Relaxed surfaces of SrO (Fm-3m)

Miller indices refer to the conventional cell with roughly a = 5.2 Å. A slab's termination, or an adsorbate's site, needn't be the most stable one. Unless it was free, the lattice is the bulk crystal's, which may come from another functional.

A (100) slab (6 O and 6 Sr atoms), relaxed in r2SCAN:
12
Lattice="3.6486 0 0 0 3.6486 0 0 0 28.2996" pbc="T T F"
Sr 0 0 7.731
O 1.824 1.824 7.79
O 0 0 10.251
Sr 1.824 1.824 10.28
Sr 0 0 12.859
O 1.824 1.824 12.871
O 0 0 15.428
Sr 1.824 1.824 15.441
Sr 0 0 18.02
O 1.824 1.824 18.048
O 0 0 20.51
Sr 1.824 1.824 20.568
